Relaxed surfaces of GeS2 (Fdd2)

Miller indices refer to the conventional cell with roughly a = 11.7 Å, b = 22.3 Å, c = 6.9 Å. A slab's termination, or an adsorbate's site, needn't be the most stable one. Unless it was free, the lattice is the bulk crystal's, which may come from another functional.

A (111) slab (12 Ge and 24 S atoms), relaxed in r2SCAN+rVV10 with the first 12 atoms held:
36
Lattice="6.8152 0 0 -1.7431 11.6461 0 0 0 25.1467" pbc="T T F"
S 1.859 5.592 9.864
S 1.388 1.949 10.47
Ge 3.567 2.406 10.605
S 4.755 0.566 11.024
Ge 2.236 5.236 12.026
S 3.75 3.649 12.447
S 0.195 4.685 12.7
S 2.955 7.117 12.951
S 4.81 10.309 13.453
S 1.402 10.457 13.492
S 1.291 1.835 14.632
Ge -0.286 9.753 14.748
S 4.032 6.572 7.168
S -1.17 7.843 7.333
S 3.088 0.167 7.703
S 6.495 0.183 7.732
S 4.592 3.402 8.884
Ge 3.037 11.246 9.026
Ge 1.391 0.154 9.147
Ge 3.985 5.516 9.17
Ge 5.116 8.561 9.388
S 2.966 9.098 9.548
S -0.298 9.951 10.408
S 5.293 6.661 10.56
Ge 0.516 3.887 14.731
Ge 1.883 7.116 14.921
Ge 3.125 10.357 14.913
S -0.301 7.54 14.964
S 5.487 4.118 15.853
S 2.094 5.077 15.893
S 4.908 0.532 16.187
S 3.008 8.536 16.227
Ge 0.289 0.943 16.408
S -0.379 10.65 16.783
Ge 0.014 4.401 17.757
S 0.655 2.223 18.17

A (110) slab (18 Ge and 36 S atoms), relaxed in r2SCAN+rVV10 with the first 18 atoms held:
54
Lattice="6.8934 0 0 0 12.7026 0 0 0 29.8124" pbc="T T F"
Ge 5.063 11.136 12.439
S 6.437 4.112 12.948
S 5.784 0.445 13.026
S 0.614 7.64 13.466
S 3.083 5.139 13.616
S 4.714 9.816 14.188
S 1.36 10.951 14.648
Ge 6.787 9.271 14.782
Ge 0.004 0 14.906
Ge 1.728 6.351 14.906
Ge 6.787 3.431 15.031
S 1.36 1.752 15.164
S 4.714 2.887 15.624
S 3.083 7.564 16.196
S 0.614 5.062 16.346
S 5.784 12.258 16.787
S 6.437 8.591 16.865
Ge 5.063 1.567 17.373
Ge 5.257 5.941 7.472
S 3.033 6.7 7.614
S 2.167 2.219 8.132
S 4.055 10.387 8.24
S 6.394 7.694 8.469
S 1.613 0.359 8.829
Ge 3.551 12.11 9.535
S 5.084 1.035 9.611
Ge 3.092 6.232 9.733
Ge 5.09 9.004 9.676
Ge 3.555 2.652 9.834
S 4.72 4.593 9.831
S 1.143 5.428 10.387
S 6.478 10.226 10.959
S 3.745 7.867 11.065
S 3.023 11.4 11.588
S 2.6 2.279 11.807
Ge 1.633 4.238 12.196
Ge 1.633 8.465 17.616
S 2.6 10.424 18.005
S 3.023 1.302 18.224
S 3.745 4.836 18.748
S 6.478 2.477 18.853
S 1.143 7.274 19.425
S 4.72 8.11 19.982
Ge 3.555 10.05 19.978
Ge 5.09 3.699 20.136
Ge 3.092 6.471 20.079
S 5.084 11.668 20.202
Ge 3.551 0.593 20.278
S 1.613 12.344 20.983
S 6.394 5.009 21.343
S 4.055 2.316 21.573
S 2.167 10.483 21.68
S 3.033 6.003 22.198
Ge 5.257 6.761 22.34

A (011) slab (24 Ge and 48 S atoms), relaxed in r2SCAN+rVV10 with the first 28 atoms held:
72
Lattice="11.7587 0 0 0 11.7758 0 0 0 28.507" pbc="T T F"
S 6.579 0.376 11.938
S 2.24 6.264 11.938
S 1.067 2.731 11.976
S 7.752 8.619 11.976
Ge 4.401 5.817 12.167
Ge 4.418 11.705 12.167
S 4.813 3.641 12.255
S 4.006 9.529 12.255
Ge 2.94 2.86 13.18
Ge 5.879 8.748 13.18
S 11.059 5.614 13.542
S 9.519 11.502 13.542
S 3.522 0.865 13.987
Ge 1.462 5.856 13.981
S 5.297 6.753 13.987
Ge 7.357 11.744 13.981
S 2.358 4.062 14.966
S 6.461 9.95 14.966
S 8.119 5.255 15.234
S 0.7 11.143 15.234
S 6.946 1.722 15.272
S 1.873 7.61 15.272
Ge 10.281 4.808 15.463
Ge 10.297 10.696 15.463
S 10.692 2.633 15.55
S 9.886 8.521 15.55
Ge 8.819 1.851 16.476
Ge 0 7.739 16.476
S 9.139 2.122 7.54
S 11.439 8.01 7.54
S 7.707 3.211 8.539
S 1.112 9.099 8.539
S 0.595 1.248 8.689
S 8.224 7.136 8.689
Ge 10.188 1.045 9.221
Ge 10.39 6.933 9.221
S 10.979 4.809 9.35
S 9.599 10.697 9.35
Ge 9.083 3.95 10.141
Ge 11.495 9.838 10.141
S 3.659 0.734 10.229
S 5.16 6.622 10.229
Ge 1.503 0.978 10.692
Ge 7.316 6.866 10.692
S 9.695 2.051 11.131
S 10.883 7.939 11.131
S 8.086 5.061 11.767
S 0.733 10.949 11.767
S 5.249 4.468 16.663
S 3.57 10.356 16.663
Ge 7.352 4.822 17.28
S 11.219 5.724 17.267
Ge 1.467 10.71 17.28
S 9.358 11.612 17.267
S 8.333 3.081 18.269
S 0.486 8.969 18.269
S 4.908 1.385 18.506
Ge 4.401 3.541 18.477
S 3.911 7.273 18.506
Ge 4.418 9.429 18.477
S 1.214 0.663 18.642
S 7.605 6.551 18.642
S 2.3 4.032 18.701
S 6.519 9.92 18.701
Ge 3.164 0.736 19.741
Ge 5.655 6.624 19.741
S 5.282 4.457 20.395
S 3.537 10.345 20.395
Ge 2.732 4.181 21.017
Ge 6.087 10.069 21.017
S 2.938 1.903 21.573
S 5.881 7.791 21.573

A (100) slab (18 Ge and 36 S atoms), relaxed in r2SCAN+rVV10 with the first 22 atoms held:
54
Lattice="6.8934 0 0 -3.4467 11.2601 0 0 0 31.171" pbc="T T F"
S 1.36 9.588 12.345
S -2.179 8.369 12.462
S 0.614 6.106 12.829
Ge 1.617 2.531 13.224
Ge -0.107 8.161 13.24
S 2.337 0.476 13.635
S -0.456 2.739 14.003
S 3.083 3.958 14.12
Ge 1.728 5.63 14.702
S 3.083 7.302 15.284
S -0.456 8.521 15.402
S 2.337 10.784 15.769
Ge -0.107 3.099 16.164
Ge 1.617 8.729 16.18
S 0.614 5.154 16.575
S 4.714 2.891 16.942
S 1.36 1.672 17.06
Ge 0.004 0 17.642
S -2.087 9.588 18.224
S 1.267 8.369 18.342
S 4.061 6.106 18.709
Ge 5.063 2.531 19.104
S 6.132 0.644 7.008
S 3.81 6.109 7.137
Ge 2.535 7.942 7.437
Ge 5.314 2.311 7.802
S 3.155 2.661 8.143
S -0.335 4.082 8.194
Ge 5.107 5.659 8.866
S -0.398 7.329 9.365
S 3.016 8.875 9.427
S -1.084 10.809 9.903
Ge 3.322 3.124 10.318
Ge -1.851 8.761 10.287
S 4.079 5.16 10.774
S 1.247 2.905 11.061
S 4.8 1.717 11.235
Ge 3.466 0.004 11.772
Ge 3.335 8.164 19.12
S 5.818 0.486 19.517
S 3.004 2.747 19.891
S -0.42 3.933 20.136
Ge 5.108 5.629 20.618
S -0.757 10.646 21.124
S -0.371 7.201 21.286
S 3.042 8.56 21.296
Ge -1.739 8.849 21.928
Ge 3.464 3.072 22.054
S 3.823 5.208 22.414
S 4.998 1.583 22.759
Ge 3.095 0.453 23.034
S 1.743 2.249 23.197
S -2.053 9.181 24.129
S -0.314 10.167 24.636
